Relaxed structures: Fm-3m Al(111) on P63/mmc NiSb(0001)

13 cells of Al(111) on 7 of NiSb(0001), with [4-1-3] along [5-4-10]; the film is strained by +2.1% and +2.1% in the plane and −1.5% along its normal. The learned potential PET-MAD placed the film on the substrate, for up to three pairs of terminations. DFT then relaxed up to 6 Å on each side of the interface, with the rest of the substrate held and the rest of the film rigid, and the same atoms of each slab alone.

The interface (Al78Ni35Sb35), relaxed in r2SCAN+rVV10:
148
Lattice="-1.9574 10.171 0 -7.8296 -6.7807 0 0 0 38.4" pbc="T T F"
Sb -7.829 -2.263 7.036
Sb -3.914 -2.263 7.036
Sb -5.872 1.128 7.036
Sb -1.957 1.128 7.036
Sb -7.829 4.518 7.036
Sb -3.914 4.518 7.036
Sb -1.957 7.908 7.036
Ni -5.87 -3.392 8.254
Ni -7.828 -0.001 8.254
Ni -3.913 -0.001 8.254
Ni -9.785 3.389 8.254
Ni -5.87 3.389 8.254
Ni -1.956 3.389 8.254
Ni -3.913 6.779 8.254
Sb -7.827 -4.52 9.448
Sb -5.87 -1.13 9.448
Sb -1.955 -1.13 9.448
Sb -7.827 2.261 9.448
Sb -3.913 2.261 9.448
Sb -5.87 5.651 9.448
Sb -1.955 5.651 9.448
Ni -5.874 -3.392 10.794
Ni -7.831 -0.001 10.794
Ni -3.916 -0.001 10.794
Ni -0.001 -0.001 10.794
Ni -5.874 3.389 10.794
Ni -1.959 3.389 10.794
Ni -3.916 6.779 10.794
Sb -7.83 -2.26 12.04
Sb -3.915 -2.26 12.04
Sb -5.872 1.13 12.04
Sb -1.957 1.13 12.04
Sb -7.83 4.521 12.04
Sb -3.915 4.521 12.04
Sb -1.957 7.911 12.04
Ni -5.872 -3.39 13.315
Ni -7.83 0 13.315
Ni -3.915 0 13.315
Ni 0 0 13.315
Ni -5.872 3.39 13.315
Ni -1.957 3.39 13.315
Ni -3.915 6.781 13.315
Sb -7.841 -4.527 14.57
Sb -5.858 -1.134 14.573
Sb -1.97 -1.145 14.597
Sb -3.913 2.244 14.604
Sb -7.821 2.259 14.597
Sb -5.865 5.619 14.575
Sb -1.948 5.624 14.601
Ni -5.869 -3.398 15.861
Ni -7.78 0.029 15.855
Ni -3.913 -0.001 15.898
Ni -0.06 0.015 15.855
Ni -5.853 3.366 15.898
Ni -1.967 3.374 15.887
Ni -3.904 6.707 15.858
Sb -3.922 -2.329 17.103
Sb -7.776 -2.241 17.095
Sb -7.882 4.551 17.086
Sb -1.956 7.906 17.079
Sb -5.813 1.074 17.252
Sb -1.948 1.203 17.251
Sb -3.985 4.488 17.253
Ni -3.658 -0.246 18.423
Ni -7.867 -0.067 18.379
Ni -6.213 3.29 18.415
Ni -9.72 3.382 18.376
Ni -1.876 3.714 18.414
Ni -3.944 6.842 18.375
Ni -5.879 -3.4 18.536
Al -7.859 -4.461 19.376
Al -5.807 -1.152 19.398
Al -5.918 5.598 19.392
Al -1.96 7.9 19.828
Al -8.048 3.678 20.041
Al -3.055 -2.026 20.05
Al -8.471 -1.648 20.051
Al -1.53 0.158 20.065
Al -6.928 1.244 20.057
Al -3.295 5.378 20.063
Al -4.182 0.722 20.406
Al -2.451 2.804 20.411
Al -5.106 3.266 20.401
Al -5.879 -3.402 21.092
Al -7.513 -5.635 22.284
Al -7.051 -0.829 22.302
Al -8.335 1.859 22.299
Al -2.08 6.282 22.323
Al -5.048 6.509 22.289
Al -3.346 8.808 22.307
Al -4.332 -1.161 22.379
Al -0.793 3.652 22.408
Al -6.674 4.313 22.384
Al -2.559 1.221 22.5
Al -5.526 1.607 22.488
Al -3.702 3.98 22.5
Al -6.035 -5.029 24.644
Al -4.379 -2.681 24.644
Al -7.239 -2.421 24.644
Al -2.722 -0.334 24.644
Al -5.583 -0.073 24.644
Al -8.444 0.187 24.644
Al -1.066 2.013 24.644
Al -3.927 2.274 24.644
Al -6.788 2.534 24.644
Al -9.649 2.795 24.644
Al -2.271 4.621 24.644
Al -5.131 4.882 24.644
Al -3.475 7.229 24.644
Al -7.39 -4.072 26.905
Al -2.873 -1.986 26.905
Al -5.734 -1.725 26.905
Al -8.595 -1.464 26.905
Al -1.217 0.361 26.905
Al -4.077 0.622 26.905
Al -6.938 0.883 26.905
Al -2.421 2.969 26.905
Al -5.282 3.23 26.905
Al -8.143 3.491 26.905
Al -3.626 5.577 26.905
Al -6.487 5.838 26.905
Al -1.969 7.924 26.905
Al -7.538 -5.724 29.163
Al -5.882 -3.377 29.163
Al -4.225 -1.03 29.163
Al -7.086 -0.769 29.163
Al -2.569 1.317 29.163
Al -5.43 1.578 29.163
Al -8.291 1.839 29.163
Al -0.913 3.664 29.163
Al -3.774 3.925 29.163
Al -6.634 4.186 29.163
Al -2.117 6.272 29.163
Al -4.978 6.533 29.163
Al -3.322 8.88 29.163
Al -6.032 -5.034 31.451
Al -4.375 -2.687 31.451
Al -7.236 -2.426 31.451
Al -2.719 -0.34 31.451
Al -5.58 -0.079 31.451
Al -8.441 0.182 31.451
Al -1.063 2.007 31.451
Al -3.924 2.268 31.451
Al -6.785 2.529 31.451
Al -9.645 2.79 31.451
Al -2.267 4.615 31.451
Al -5.128 4.876 31.451
Al -3.472 7.223 31.451

The strained slab of Fm-3m Al(111) alone (Al78), relaxed in r2SCAN+rVV10:
78
Lattice="-1.9574 10.171 0 -7.8296 -6.7807 0 0 0 25.6" pbc="T T F"
Al -7.377 -4.074 7.119
Al -2.86 -1.987 7.12
Al -5.721 -1.727 7.12
Al -8.582 -1.466 7.119
Al -1.203 0.36 7.12
Al -4.064 0.621 7.12
Al -6.925 0.881 7.12
Al -2.407 2.967 7.12
Al -5.268 3.229 7.119
Al -8.13 3.489 7.119
Al -3.613 5.576 7.119
Al -6.474 5.836 7.119
Al -1.956 7.923 7.121
Al -7.535 -5.729 9.426
Al -5.879 -3.382 9.426
Al -4.223 -1.035 9.427
Al -7.084 -0.774 9.427
Al -2.567 1.313 9.427
Al -5.427 1.574 9.427
Al -8.288 1.834 9.427
Al -0.91 3.66 9.426
Al -3.771 3.921 9.427
Al -6.632 4.182 9.426
Al -2.115 6.268 9.427
Al -4.976 6.529 9.427
Al -3.319 8.876 9.427
Al -6.02 -5.03 11.672
Al -4.363 -2.683 11.672
Al -7.224 -2.422 11.672
Al -2.707 -0.335 11.672
Al -5.568 -0.074 11.672
Al -8.429 0.186 11.672
Al -1.051 2.012 11.672
Al -3.912 2.273 11.672
Al -6.772 2.533 11.672
Al -9.633 2.794 11.672
Al -2.255 4.62 11.672
Al -5.116 4.881 11.672
Al -3.46 7.228 11.672
Al -7.375 -4.073 13.933
Al -2.858 -1.987 13.933
Al -5.718 -1.726 13.933
Al -8.579 -1.465 13.933
Al -1.201 0.36 13.933
Al -4.062 0.621 13.933
Al -6.923 0.882 13.933
Al -2.406 2.968 13.933
Al -5.267 3.229 13.933
Al -8.128 3.49 13.933
Al -3.61 5.576 13.933
Al -6.471 5.837 13.933
Al -1.954 7.923 13.933
Al -7.523 -5.725 16.191
Al -5.866 -3.378 16.191
Al -4.21 -1.031 16.191
Al -7.071 -0.77 16.191
Al -2.554 1.316 16.191
Al -5.415 1.577 16.191
Al -8.276 1.838 16.191
Al -0.898 3.663 16.191
Al -3.758 3.924 16.191
Al -6.619 4.185 16.191
Al -2.102 6.271 16.191
Al -4.963 6.532 16.191
Al -3.307 8.879 16.191
Al -6.016 -5.035 18.479
Al -4.36 -2.688 18.479
Al -7.221 -2.427 18.479
Al -2.704 -0.341 18.479
Al -5.565 -0.08 18.479
Al -8.426 0.181 18.479
Al -1.048 2.006 18.479
Al -3.909 2.267 18.479
Al -6.769 2.528 18.479
Al -9.63 2.789 18.479
Al -2.252 4.614 18.479
Al -5.113 4.875 18.479
Al -3.457 7.222 18.479
